Relaxed structures from a DFT study of the C vacancy at the Si core of the basal 90° Shockley partial in SiC (P63mc)

They can include metastable forms and reference structures, such as a clean host or a free molecule. Learned potentials proposed many of the starting structures, and made any amorphous part.

The defect in the dipole's cell (C447Si448, charge -2), relaxed in r2SCAN:
895
Lattice="19.5527 -20.1928 -1.5565 17.7566 20.1928 1.5522 0 0 12.3107" pbc="T T T"
Si 8.976 -2.386 -0.186
C 8.891 -5.5 -0.063
C 17.571 -17.967 -0.007
Si 19.359 -17.344 -0.004
C 19.449 -15.45 -0.007
Si 15.929 -14.799 -0.004
Si 21.236 -14.825 -0.01
C 15.967 -12.905 -0.007
C 21.28 -12.922 -0.013
Si 14.201 -12.277 -0.008
Si 19.507 -12.289 -0.011
Si 24.85 -12.311 -0.021
C 14.204 -10.4 -0.01
C 19.52 -10.396 -0.012
C 24.865 -10.402 -0.017
Si 12.428 -9.79 -0.012
Si 17.741 -9.766 -0.011
Si 23.084 -9.754 -0.015
Si 28.433 -9.766 -0.018
C 12.413 -7.914 -0.018
C 17.723 -7.872 -0.012
C 23.079 -7.845 -0.015
C 28.445 -7.844 -0.012
Si 8.884 -7.351 -0.034
Si 14.173 -7.283 -0.012
Si 19.494 -7.239 -0.013
Si 24.864 -7.193 -0.017
Si 30.24 -7.222 -0.012
C 14.133 -5.404 -0.011
C 19.442 -5.349 -0.014
C 24.84 -5.286 -0.017
C 30.275 -5.321 -0.008
Si 10.647 -4.886 -0.02
Si 5.408 -4.81 -0.02
Si 15.879 -4.748 -0.01
Si 21.211 -4.701 -0.019
Si 32.087 -4.7 -0.005
Si 26.634 -4.606 0.012
C 10.655 -3.055 -0.01
C 5.491 -2.923 -0.018
C 15.778 -2.857 -0.005
C 21.095 -2.808 -0.025
C 32.181 -2.8 -0.002
C 26.604 -2.664 0.049
Si 13.994 -2.254 0
Si 3.789 -2.237 0.013
Si 19.279 -2.196 -0.015
Si 24.696 -2.09 -0.028
Si 30.39 -2.133 -0.015
C 13.788 -0.367 0.023
C 19.064 -0.311 -0.014
C 36.002 -0.305 0
C 4.053 -0.345 0.074
Si 5.93 0.244 0.124
Si 11.994 0.228 0.069
Si 27.245 0.559 0.473
Si 9.407 0.204 1.201
C 8.073 -3.025 1.362
Si 25.115 0.551 1.398
C 8.967 2.094 1.412
C 20.226 -17.98 1.538
Si 22.032 -17.363 1.539
C 22.115 -15.467 1.531
C 16.802 -15.432 1.534
Si 23.914 -14.852 1.522
Si 18.577 -14.81 1.531
C 13.323 -12.88 1.533
C 18.62 -12.912 1.529
C 23.95 -12.941 1.52
Si 16.852 -12.283 1.529
Si 22.175 -12.295 1.525
C 11.548 -10.405 1.529
C 16.859 -10.397 1.527
C 22.19 -10.395 1.525
C 27.539 -10.415 1.52
Si 9.773 -9.803 1.526
Si 15.083 -9.777 1.528
Si 20.409 -9.76 1.526
Si 25.76 -9.753 1.521
C 9.766 -7.936 1.512
C 15.065 -7.892 1.525
C 20.395 -7.86 1.526
C 25.764 -7.834 1.523
Si 11.531 -7.324 1.526
Si 16.827 -7.256 1.527
Si 22.174 -7.219 1.524
Si 27.552 -7.185 1.527
C 6.257 -5.451 1.516
C 11.511 -5.461 1.528
C 16.777 -5.37 1.528
C 22.128 -5.325 1.521
C 27.563 -5.27 1.536
Si 8.03 -4.875 1.457
Si 13.245 -4.787 1.527
Si 18.534 -4.724 1.525
Si 23.908 -4.661 1.516
Si 29.389 -4.659 1.533
C 2.889 -2.869 1.544
C 13.171 -2.895 1.538
C 18.419 -2.831 1.525
C 23.801 -2.765 1.503
C 29.465 -2.766 1.541
Si 6.373 -2.356 1.527
Si 11.399 -2.311 1.524
Si 16.618 -2.216 1.535
Si 21.963 -2.167 1.512
Si 33.119 -2.177 1.54
C 21.72 -0.285 1.499
C 33.362 -0.285 1.52
Si 19.916 0.331 1.521
Si 35.153 0.333 1.535
C 14.384 2.176 1.546
C 19.727 2.223 1.534
C 24.902 2.405 1.547
Si 5.176 2.796 1.545
Si 10.753 2.755 1.513
Si 16.158 2.82 1.54
Si 21.475 2.867 1.531
C 5.245 4.696 1.536
C 10.687 4.657 1.529
C 16.067 4.711 1.539
C 21.393 4.756 1.542
Si 7.053 5.306 1.508
Si 12.469 5.313 1.537
Si 17.839 5.355 1.539
C 7.075 7.226 1.525
C 12.443 7.222 1.539
C 17.797 7.251 1.541
C 23.113 7.297 1.55
C 28.422 7.331 1.549
Si 10.653 7.85 1.536
Si 16.013 7.868 1.541
Si 21.34 7.892 1.544
C 10.658 9.763 1.541
C 16.007 9.762 1.543
C 21.326 9.772 1.542
C 26.643 9.787 1.542
Si 14.229 10.399 1.543
Si 19.556 10.399 1.543
Si 24.867 10.389 1.541
C 14.253 12.303 1.548
C 19.571 12.29 1.545
C 24.866 12.258 1.536
Si 16.039 12.929 1.548
Si 21.346 12.902 1.543
C 21.389 14.784 1.544
Si 27.676 -2.069 1.599
C 11.157 -0.421 1.59
C 1.342 -0.316 1.555
C 16.397 -0.331 1.551
Si 3.147 0.303 1.57
Si 14.577 0.284 1.578
Si 29.936 0.386 1.57
C 3.348 2.194 1.553
C 30.079 2.289 1.576
Si 31.845 2.889 1.557
Si 26.654 3.015 1.622
C 31.916 4.78 1.552
C 26.651 4.875 1.592
Si 23.145 5.416 1.552
Si 28.417 5.462 1.557
Si 26.646 7.923 1.554
C 16.097 14.822 1.552
Si 17.89 15.451 1.552
C 18.005 17.347 1.559
Si 16.252 17.993 1.558
C 6.745 -0.521 1.76
C 28.194 -0.237 1.847
C 8.277 -0.526 2.472
Si 8.809 -2.356 2.905
Si 8.884 -7.337 3.046
C 8.88 -5.476 3.02
Si 10.62 -4.83 3.049
Si 24.693 -2.106 3.027
C 24.394 -0.226 2.98
Si 22.563 0.364 3.031
Si 7.939 2.718 2.971
C 7.951 4.639 3.025
C 17.572 -17.964 3.076
Si 19.357 -17.342 3.076
C 19.448 -15.448 3.071
Si 15.941 -14.784 3.074
Si 21.234 -14.823 3.068
C 15.974 -12.896 3.07
C 21.279 -12.921 3.064
Si 14.203 -12.279 3.073
Si 19.507 -12.288 3.067
Si 24.852 -12.312 3.056
C 14.206 -10.403 3.069
C 19.519 -10.396 3.066
C 24.866 -10.402 3.06
Si 12.431 -9.795 3.067
Si 17.741 -9.767 3.067
Si 23.084 -9.754 3.063
Si 28.432 -9.761 3.061
C 12.42 -7.924 3.06
C 17.722 -7.873 3.066
C 23.078 -7.845 3.063
C 28.444 -7.837 3.068
Si 14.175 -7.284 3.063
Si 19.493 -7.239 3.065
Si 24.863 -7.193 3.061
Si 30.236 -7.207 3.075
C 14.137 -5.405 3.062
C 19.441 -5.35 3.064
C 24.836 -5.286 3.057
C 30.266 -5.294 3.087
Si 5.409 -4.815 3.066
Si 15.879 -4.746 3.067
Si 21.21 -4.702 3.06
Si 32.088 -4.697 3.079
Si 26.629 -4.61 3.064
C 5.496 -2.937 3.074
C 10.577 -2.935 3.055
C 15.775 -2.852 3.072
C 21.092 -2.81 3.053
C 32.187 -2.805 3.088
C 26.577 -2.684 3.062
Si 3.783 -2.246 3.083
Si 13.985 -2.248 3.082
Si 19.278 -2.196 3.062
Si 30.411 -2.105 3.088
C 13.703 -0.366 3.136
C 3.97 -0.348 3.114
C 19.059 -0.312 3.058
C 36.005 -0.303 3.084
C 30.828 -0.245 3.061
Si 5.763 0.241 3.148
Si 0.499 0.321 3.099
Si 17.259 0.311 3.076
Si 32.564 0.358 3.078
C 6.065 2.131 3.068
C 11.663 2.118 3.084
C 17.072 2.204 3.076
C 22.348 2.253 3.074
C 32.709 2.256 3.09
Si 13.455 2.78 3.086
Si 18.829 2.843 3.072
Si 24.067 2.938 3.096
Si 34.476 2.868 3.086
Si 29.271 2.998 3.111
C 13.377 4.678 3.078
C 18.739 4.732 3.076
C 24.021 4.815 3.101
C 29.294 4.857 3.092
Si 9.757 5.276 3.063
Si 15.158 5.333 3.079
Si 20.5 5.376 3.079
Si 31.062 5.434 3.091
Si 25.774 5.461 3.117
C 9.756 7.203 3.074
C 15.122 7.236 3.08
C 20.459 7.267 3.081
C 25.762 7.33 3.097
Si 7.976 7.861 3.068
Si 13.333 7.857 3.08
Si 18.682 7.879 3.08
Si 23.99 7.913 3.088
Si 29.305 7.92 3.087
C 13.333 9.76 3.083
C 18.671 9.767 3.082
C 23.98 9.782 3.081
Si 11.554 10.412 3.082
Si 16.898 10.399 3.082
Si 22.209 10.396 3.081
C 11.573 12.329 3.089
C 16.919 12.296 3.085
C 22.216 12.277 3.081
Si 13.368 12.946 3.087
Si 18.698 12.92 3.085
Si 23.99 12.872 3.074
C 13.418 14.843 3.092
C 18.754 14.809 3.089
Si 20.538 15.43 3.086
Si 15.223 15.466 3.092
C 15.334 17.362 3.097
Si 18.909 17.98 3.098
Si 11.825 0.219 3.185
C 27.523 2.388 3.168
Si 27.88 0.575 3.502
Si 8.339 0.213 4.293
C 8.058 -3.004 4.496
Si 29.975 0.54 4.534
C 8.794 2.08 4.502
C 20.223 -17.979 4.615
Si 22.028 -17.36 4.615
C 22.113 -15.465 4.606
C 16.799 -15.435 4.613
Si 23.913 -14.85 4.597
Si 18.575 -14.811 4.612
C 13.319 -12.888 4.611
C 18.62 -12.913 4.607
C 23.95 -12.94 4.596
Si 16.851 -12.284 4.61
Si 22.174 -12.296 4.602
C 11.549 -10.407 4.606
C 16.859 -10.397 4.608
C 22.19 -10.396 4.602
C 27.538 -10.416 4.596
Si 9.773 -9.806 4.601
Si 15.083 -9.776 4.607
Si 20.408 -9.76 4.604
Si 25.76 -9.753 4.599
C 9.767 -7.94 4.585
C 15.064 -7.89 4.604
C 20.394 -7.86 4.604
C 25.762 -7.833 4.601
Si 11.53 -7.322 4.59
Si 16.827 -7.256 4.605
Si 22.173 -7.219 4.602
Si 27.547 -7.177 4.606
C 6.258 -5.458 4.598
C 11.51 -5.456 4.581
C 16.776 -5.37 4.605
C 22.129 -5.324 4.6
C 27.538 -5.251 4.614
Si 8.022 -4.866 4.556
Si 13.252 -4.798 4.601
Si 18.534 -4.724 4.603
Si 23.911 -4.663 4.596
Si 29.34 -4.597 4.613
C 2.891 -2.863 4.624
C 13.185 -2.917 4.61
C 18.42 -2.831 4.603
C 23.812 -2.763 4.582
C 29.338 -2.627 4.617
Si 11.418 -2.364 4.624
Si 6.377 -2.298 4.61
Si 16.621 -2.216 4.61
Si 21.962 -2.166 4.59
Si 33.127 -2.173 4.621
C 1.355 -0.316 4.649
C 16.412 -0.331 4.616
C 21.695 -0.287 4.566
C 33.377 -0.284 4.624
Si 14.602 0.286 4.635
Si 19.901 0.33 4.592
Si 35.158 0.335 4.628
Si 25.104 0.396 4.582
C 3.362 2.189 4.638
C 14.399 2.179 4.619
C 19.717 2.223 4.61
C 24.945 2.298 4.625
C 30.141 2.4 4.639
Si 10.683 2.683 4.597
Si 5.196 2.782 4.629
Si 16.165 2.823 4.616
Si 21.463 2.867 4.611
Si 31.884 2.935 4.634
C 10.653 4.616 4.608
C 5.252 4.686 4.616
C 16.071 4.713 4.616
C 21.387 4.757 4.617
C 31.937 4.812 4.627
Si 7.059 5.293 4.587
Si 12.452 5.293 4.614
Si 17.841 5.356 4.616
Si 23.137 5.424 4.626
Si 28.417 5.449 4.641
C 7.077 7.218 4.603
C 12.435 7.211 4.616
C 17.798 7.252 4.619
C 23.108 7.302 4.624
C 28.42 7.323 4.628
Si 10.651 7.851 4.613
Si 16.014 7.869 4.618
Si 21.337 7.894 4.621
Si 26.646 7.922 4.631
C 10.657 9.765 4.618
C 16.007 9.763 4.621
C 21.324 9.773 4.62
C 26.643 9.785 4.618
Si 14.23 10.402 4.621
Si 19.556 10.399 4.621
Si 24.868 10.391 4.618
C 14.254 12.306 4.625
C 19.57 12.289 4.623
C 24.867 12.263 4.613
Si 16.04 12.93 4.625
Si 21.345 12.901 4.621
C 16.099 14.822 4.629
C 21.388 14.783 4.623
Si 17.891 15.452 4.629
C 18.007 17.349 4.637
Si 16.253 17.994 4.637
Si 27.367 -2.045 4.671
C 6.593 -0.402 4.689
Si 3.174 0.298 4.671
Si 26.661 2.983 4.689
C 26.65 4.85 4.653
C 11.027 -0.534 4.834
C 26.842 -0.224 4.772
C 9.485 -0.554 5.511
Si 8.976 -2.386 5.97
Si 21.234 -14.826 6.147
C 15.965 -12.908 6.147
C 21.279 -12.923 6.143
Si 14.199 -12.28 6.149
Si 19.507 -12.29 6.145
Si 24.85 -12.311 6.134
C 14.203 -10.402 6.145
C 19.519 -10.397 6.144
C 24.864 -10.402 6.138
Si 12.428 -9.791 6.144
Si 17.741 -9.767 6.145
Si 23.083 -9.756 6.141
Si 28.433 -9.765 6.135
C 12.413 -7.914 6.137
C 17.722 -7.873 6.144
C 23.075 -7.849 6.141
C 28.445 -7.843 6.139
Si 8.884 -7.351 6.121
Si 14.173 -7.283 6.143
Si 19.493 -7.239 6.143
Si 24.859 -7.198 6.141
Si 30.236 -7.21 6.135
C 8.891 -5.501 6.093
C 14.133 -5.404 6.145
C 19.441 -5.349 6.142
C 24.829 -5.295 6.143
C 30.266 -5.302 6.132
Si 10.647 -4.887 6.136
Si 5.408 -4.81 6.135
Si 15.88 -4.748 6.145
Si 21.209 -4.702 6.139
Si 32.079 -4.688 6.146
C 10.655 -3.055 6.145
C 5.491 -2.923 6.138
C 21.094 -2.808 6.134
C 32.166 -2.788 6.144
Si 19.277 -2.195 6.142
C 19.059 -0.31 6.144
C 24.231 -0.259 6.093
C 30.691 -0.209 6.116
Si 22.499 0.353 6.121
Si 32.495 0.367 6.143
C 11.69 2.119 6.14
C 22.339 2.251 6.143
Si 7.95 2.722 6.09
C 7.955 4.642 6.125
Si 9.757 5.28 6.143
Si 7.975 7.861 6.144
C 17.566 -17.968 6.155
Si 19.355 -17.346 6.155
C 19.447 -15.451 6.15
Si 15.923 -14.803 6.15
Si 26.62 -4.62 6.174
C 15.779 -2.856 6.15
C 26.551 -2.712 6.219
Si 13.995 -2.254 6.155
Si 3.789 -2.237 6.169
Si 24.654 -2.112 6.154
Si 30.363 -2.089 6.154
C 13.789 -0.366 6.178
C 4.053 -0.344 6.23
C 36.002 -0.304 6.168
Si 11.995 0.228 6.224
Si 0.488 0.322 6.178
Si 17.249 0.311 6.16
C 6.096 2.14 6.185
C 17.068 2.203 6.158
C 32.696 2.257 6.17
C 27.497 2.368 6.225
Si 13.468 2.792 6.15
Si 18.828 2.841 6.153
Si 24.063 2.943 6.152
Si 29.249 2.944 6.192
Si 34.468 2.865 6.169
C 13.382 4.685 6.153
C 18.738 4.731 6.156
C 24.018 4.817 6.154
C 29.284 4.826 6.177
Si 15.161 5.336 6.154
Si 20.5 5.375 6.158
Si 31.051 5.42 6.169
Si 25.777 5.452 6.187
C 9.757 7.205 6.15
C 15.123 7.237 6.156
C 20.46 7.267 6.159
C 25.762 7.326 6.167
Si 13.334 7.856 6.154
Si 18.683 7.879 6.159
Si 23.991 7.911 6.162
Si 29.305 7.917 6.166
C 13.334 9.759 6.157
C 18.671 9.767 6.16
C 23.981 9.781 6.157
Si 11.555 10.41 6.157
Si 16.898 10.399 6.16
Si 22.21 10.395 6.159
C 11.577 12.323 6.161
C 16.919 12.297 6.163
C 22.216 12.276 6.159
Si 13.369 12.947 6.165
Si 18.699 12.92 6.163
Si 23.991 12.869 6.154
C 13.421 14.843 6.17
C 18.754 14.81 6.167
Si 20.538 15.432 6.165
Si 15.224 15.466 6.169
C 15.339 17.361 6.175
Si 18.911 17.981 6.18
Si 5.929 0.244 6.279
Si 27.172 0.535 6.501
Si 9.407 0.204 7.356
C 8.073 -3.026 7.517
Si 25.102 0.556 7.547
Si 8.03 -4.875 7.613
C 28.195 -0.355 7.626
C 8.967 2.094 7.567
C 20.224 -17.982 7.695
Si 22.03 -17.364 7.695
C 22.114 -15.468 7.687
C 16.792 -15.439 7.689
Si 23.914 -14.852 7.677
Si 18.57 -14.814 7.687
C 13.322 -12.886 7.688
C 18.617 -12.916 7.684
C 23.95 -12.942 7.675
Si 16.848 -12.287 7.685
Si 22.174 -12.297 7.68
C 11.549 -10.408 7.684
C 16.858 -10.4 7.683
C 22.189 -10.398 7.68
C 27.539 -10.417 7.674
Si 9.772 -9.806 7.681
Si 15.082 -9.778 7.684
Si 20.408 -9.762 7.682
Si 25.76 -9.757 7.677
C 9.766 -7.939 7.667
C 15.065 -7.893 7.681
C 20.393 -7.862 7.682
C 25.762 -7.841 7.678
Si 11.531 -7.325 7.681
Si 16.827 -7.256 7.683
Si 22.171 -7.223 7.68
Si 27.552 -7.195 7.682
C 6.257 -5.452 7.672
C 11.511 -5.462 7.684
C 16.776 -5.37 7.683
C 22.123 -5.33 7.679
C 27.563 -5.291 7.687
Si 13.245 -4.787 7.683
Si 18.533 -4.724 7.682
Si 23.902 -4.671 7.682
Si 29.392 -4.674 7.693
C 2.888 -2.869 7.699
C 13.171 -2.896 7.694
C 18.419 -2.831 7.682
C 23.787 -2.778 7.684
C 29.473 -2.804 7.703
Si 6.373 -2.357 7.682
Si 11.4 -2.311 7.679
Si 16.618 -2.216 7.691
Si 21.955 -2.168 7.679
Si 33.109 -2.176 7.69
Si 27.68 -2.076 7.712
C 11.158 -0.421 7.745
C 1.342 -0.317 7.714
C 16.397 -0.33 7.709
C 21.692 -0.288 7.675
C 33.335 -0.284 7.692
Si 3.147 0.302 7.727
Si 14.577 0.284 7.734
Si 19.903 0.33 7.687
Si 35.137 0.332 7.701
Si 29.831 0.374 7.691
C 3.348 2.194 7.71
C 14.383 2.176 7.702
C 19.723 2.223 7.69
C 30.059 2.278 7.719
C 24.894 2.406 7.698
Si 5.176 2.796 7.701
Si 10.753 2.755 7.669
Si 16.157 2.82 7.697
Si 21.472 2.868 7.688
Si 31.821 2.88 7.709
C 5.244 4.695 7.691
C 10.687 4.657 7.684
C 16.067 4.711 7.695
C 21.392 4.757 7.696
C 31.91 4.775 7.705
C 26.648 4.864 7.721
Si 7.052 5.306 7.663
Si 12.469 5.313 7.692
Si 17.84 5.355 7.695
Si 23.146 5.416 7.701
Si 28.413 5.448 7.718
C 7.075 7.226 7.68
C 12.443 7.222 7.694
C 17.797 7.251 7.697
C 23.113 7.297 7.7
C 28.422 7.324 7.704
Si 10.653 7.85 7.691
Si 16.013 7.868 7.697
Si 21.34 7.892 7.698
Si 26.648 7.916 7.706
C 10.658 9.763 7.694
C 16.007 9.763 7.698
C 21.326 9.772 7.698
C 26.643 9.783 7.695
Si 14.229 10.399 7.698
Si 19.557 10.399 7.699
Si 24.868 10.387 7.696
C 14.253 12.304 7.702
C 19.571 12.29 7.701
C 24.866 12.257 7.691
Si 16.039 12.929 7.703
Si 21.346 12.902 7.698
C 16.098 14.822 7.707
C 21.389 14.784 7.7
Si 17.89 15.451 7.707
C 18.005 17.347 7.715
Si 16.252 17.994 7.715
Si 26.667 2.979 7.791
C 6.745 -0.521 7.915
C 8.278 -0.526 8.627
Si 8.81 -2.357 9.06
C 24.414 -0.223 9.133
Si 7.939 2.718 9.127
C 17.559 -17.969 9.228
Si 19.35 -17.345 9.23
C 19.443 -15.451 9.226
Si 15.928 -14.797 9.228
Si 21.232 -14.825 9.223
C 15.969 -12.905 9.226
C 21.277 -12.923 9.22
Si 14.201 -12.282 9.226
Si 19.505 -12.291 9.222
Si 24.852 -12.313 9.212
C 14.205 -10.404 9.223
C 19.519 -10.397 9.222
C 24.866 -10.405 9.216
Si 12.43 -9.796 9.221
Si 17.74 -9.769 9.222
Si 23.083 -9.758 9.218
Si 28.432 -9.767 9.216
C 12.42 -7.924 9.215
C 17.721 -7.874 9.222
C 23.076 -7.851 9.218
C 28.445 -7.847 9.223
Si 8.884 -7.338 9.201
Si 14.175 -7.284 9.218
Si 19.492 -7.24 9.221
Si 24.86 -7.202 9.217
Si 30.241 -7.227 9.226
C 8.88 -5.476 9.175
C 14.136 -5.406 9.218
C 19.439 -5.351 9.221
C 24.834 -5.303 9.216
C 30.277 -5.333 9.234
Si 5.409 -4.816 9.221
Si 10.62 -4.831 9.204
Si 15.879 -4.746 9.222
Si 21.208 -4.704 9.218
Si 32.087 -4.703 9.229
Si 26.63 -4.632 9.212
C 5.496 -2.938 9.229
C 10.577 -2.935 9.21
C 15.775 -2.853 9.228
C 21.088 -2.813 9.217
C 32.187 -2.807 9.236
C 26.592 -2.734 9.202
Si 3.784 -2.247 9.238
Si 13.985 -2.248 9.237
Si 19.276 -2.197 9.222
Si 24.721 -2.108 9.19
Si 30.398 -2.136 9.235
C 19.054 -0.313 9.222
C 30.701 -0.251 9.228
C 35.995 -0.304 9.243
Si 17.257 0.311 9.236
Si 22.578 0.363 9.188
Si 32.483 0.354 9.234
C 6.065 2.13 9.224
C 11.663 2.118 9.239
C 17.072 2.204 9.233
C 32.678 2.247 9.246
C 22.351 2.254 9.227
Si 13.455 2.78 9.242
Si 18.83 2.844 9.229
Si 34.454 2.86 9.242
Si 24.066 2.96 9.24
C 7.952 4.639 9.18
C 13.377 4.678 9.233
C 18.74 4.732 9.233
C 24.021 4.83 9.248
C 29.292 4.835 9.249
Si 9.757 5.276 9.218
Si 15.158 5.333 9.235
Si 20.503 5.376 9.235
Si 31.047 5.421 9.244
C 9.757 7.202 9.228
C 15.122 7.236 9.235
C 20.461 7.268 9.237
C 25.765 7.324 9.249
Si 7.976 7.86 9.222
Si 13.334 7.856 9.235
Si 18.683 7.879 9.235
Si 23.993 7.909 9.241
Si 29.306 7.915 9.242
C 13.333 9.76 9.237
C 18.671 9.767 9.237
C 23.981 9.779 9.236
Si 11.554 10.411 9.233
Si 16.898 10.399 9.238
Si 22.211 10.395 9.236
C 11.573 12.326 9.234
C 16.919 12.297 9.241
C 22.216 12.276 9.236
Si 13.366 12.948 9.238
Si 18.698 12.92 9.241
Si 23.991 12.871 9.23
C 13.415 14.844 9.241
C 18.754 14.809 9.244
Si 20.537 15.43 9.242
Si 15.219 15.467 9.244
C 15.329 17.364 9.249
C 13.703 -0.366 9.292
C 3.971 -0.349 9.269
Si 5.764 0.24 9.303
Si 11.825 0.219 9.34
Si 0.494 0.319 9.256
C 27.483 2.411 9.304
Si 29.196 2.943 9.251
Si 25.786 5.45 9.264
Si 18.908 17.98 9.254
Si 8.339 0.213 10.449
Si 27.539 0.098 10.536
C 9.767 -7.94 10.74
Si 11.53 -7.322 10.745
C 11.51 -5.456 10.737
Si 8.022 -4.866 10.711
Si 23.917 -4.661 10.75
C 8.059 -3.005 10.651
C 23.825 -2.761 10.739
Si 21.972 -2.167 10.745
C 21.713 -0.287 10.723
Si 19.912 0.33 10.75
Si 25.203 0.511 10.667
Si 29.842 0.495 10.725
C 8.794 2.08 10.657
Si 7.06 5.292 10.742
C 20.222 -17.98 10.766
Si 22.028 -17.361 10.768
C 22.113 -15.466 10.76
C 16.794 -15.439 10.767
Si 23.913 -14.851 10.752
Si 18.571 -14.814 10.766
C 13.32 -12.888 10.767
C 18.618 -12.915 10.763
C 23.95 -12.941 10.751
Si 16.849 -12.286 10.764
Si 22.174 -12.296 10.757
C 11.549 -10.406 10.761
C 16.858 -10.399 10.762
C 22.19 -10.397 10.758
C 27.538 -10.418 10.752
Si 9.773 -9.806 10.756
Si 15.082 -9.776 10.761
Si 20.409 -9.761 10.759
Si 25.76 -9.756 10.755
C 15.064 -7.89 10.759
C 20.395 -7.86 10.759
C 25.763 -7.838 10.757
Si 16.826 -7.256 10.76
Si 22.175 -7.219 10.757
Si 27.549 -7.185 10.762
C 6.258 -5.458 10.753
C 16.775 -5.37 10.761
C 22.132 -5.323 10.755
C 27.549 -5.265 10.769
Si 13.251 -4.798 10.757
Si 18.532 -4.724 10.759
Si 29.374 -4.656 10.764
C 2.891 -2.863 10.779
C 13.185 -2.917 10.765
C 18.417 -2.832 10.76
C 29.42 -2.747 10.768
Si 11.418 -2.364 10.78
Si 6.377 -2.298 10.765
Si 16.619 -2.217 10.767
Si 33.121 -2.181 10.77
Si 27.536 -2.146 10.762
C 6.594 -0.402 10.844
C 1.357 -0.317 10.802
C 16.41 -0.331 10.774
C 33.338 -0.288 10.772
Si 3.174 0.298 10.826
Si 14.601 0.286 10.792
Si 35.136 0.332 10.779
C 3.363 2.188 10.793
C 14.399 2.179 10.775
C 19.723 2.223 10.766
C 30.081 2.347 10.795
C 24.93 2.366 10.776
Si 10.683 2.683 10.752
Si 5.196 2.781 10.784
Si 16.165 2.823 10.772
Si 21.471 2.868 10.765
Si 31.836 2.907 10.783
Si 26.679 2.985 10.808
C 10.653 4.616 10.764
C 5.252 4.685 10.771
C 16.072 4.713 10.772
C 21.392 4.758 10.773
C 31.919 4.791 10.784
C 26.652 4.864 10.821
Si 12.452 5.293 10.769
Si 17.842 5.356 10.772
Si 23.142 5.428 10.781
Si 28.418 5.444 10.788
C 7.078 7.217 10.758
C 12.435 7.21 10.771
C 17.798 7.252 10.774
C 23.111 7.304 10.781
C 28.424 7.322 10.783
Si 10.652 7.85 10.768
Si 16.014 7.869 10.774
Si 21.339 7.895 10.776
Si 26.649 7.916 10.786
C 10.658 9.763 10.772
C 16.007 9.763 10.776
C 21.325 9.774 10.775
C 26.643 9.782 10.773
Si 14.229 10.401 10.775
Si 19.556 10.399 10.776
Si 24.869 10.388 10.773
C 14.252 12.306 10.778
C 19.57 12.289 10.778
C 24.867 12.261 10.768
Si 16.039 12.93 10.779
Si 21.345 12.901 10.776
C 16.096 14.823 10.783
C 21.388 14.782 10.778
Si 17.889 15.452 10.784
C 18.003 17.349 10.792
Si 16.248 17.993 10.791
C 11.027 -0.535 10.99
C 9.485 -0.554 11.667
C 24.327 -0.227 12.2
Si 7.95 2.722 12.245
C 30.65 -0.241 12.283
Si 0.489 0.321 12.327
Si 17.252 0.311 12.314
Si 22.549 0.36 12.253
Si 32.478 0.357 12.301
C 6.096 2.14 12.34
C 11.689 2.119 12.295
C 17.07 2.204 12.313
C 32.679 2.248 12.32
C 22.35 2.255 12.3
Si 13.467 2.792 12.305
Si 18.831 2.841 12.307
Si 34.459 2.86 12.32
Si 24.066 2.96 12.305
C 7.955 4.642 12.28
C 13.382 4.685 12.308
C 18.74 4.731 12.311
C 24.02 4.829 12.319
C 29.288 4.831 12.335
Si 9.757 5.28 12.298
Si 15.161 5.336 12.309
Si 20.503 5.375 12.312
Si 31.051 5.421 12.323
Si 25.781 5.457 12.344
C 9.758 7.205 12.306
C 15.124 7.237 12.311
C 20.461 7.267 12.315
C 25.763 7.329 12.33
Si 7.976 7.86 12.3
Si 13.335 7.855 12.309
Si 18.683 7.879 12.314
Si 23.992 7.912 12.321
Si 29.306 7.919 12.319
C 13.335 9.757 12.312
C 18.67 9.767 12.315
C 23.981 9.781 12.314
Si 11.556 10.406 12.313
Si 16.897 10.399 12.315
Si 22.21 10.395 12.314
C 11.579 12.314 12.319
C 16.918 12.297 12.318
C 22.216 12.276 12.314
Si 13.369 12.943 12.319
Si 18.698 12.92 12.318
Si 23.991 12.869 12.309
C 13.421 14.839 12.324
C 18.753 14.81 12.321
Si 20.538 15.432 12.32
Si 15.223 15.465 12.324
C 15.335 17.362 12.33
Si 18.91 17.98 12.334
C 27.493 2.415 12.426
Si 29.243 2.952 12.351
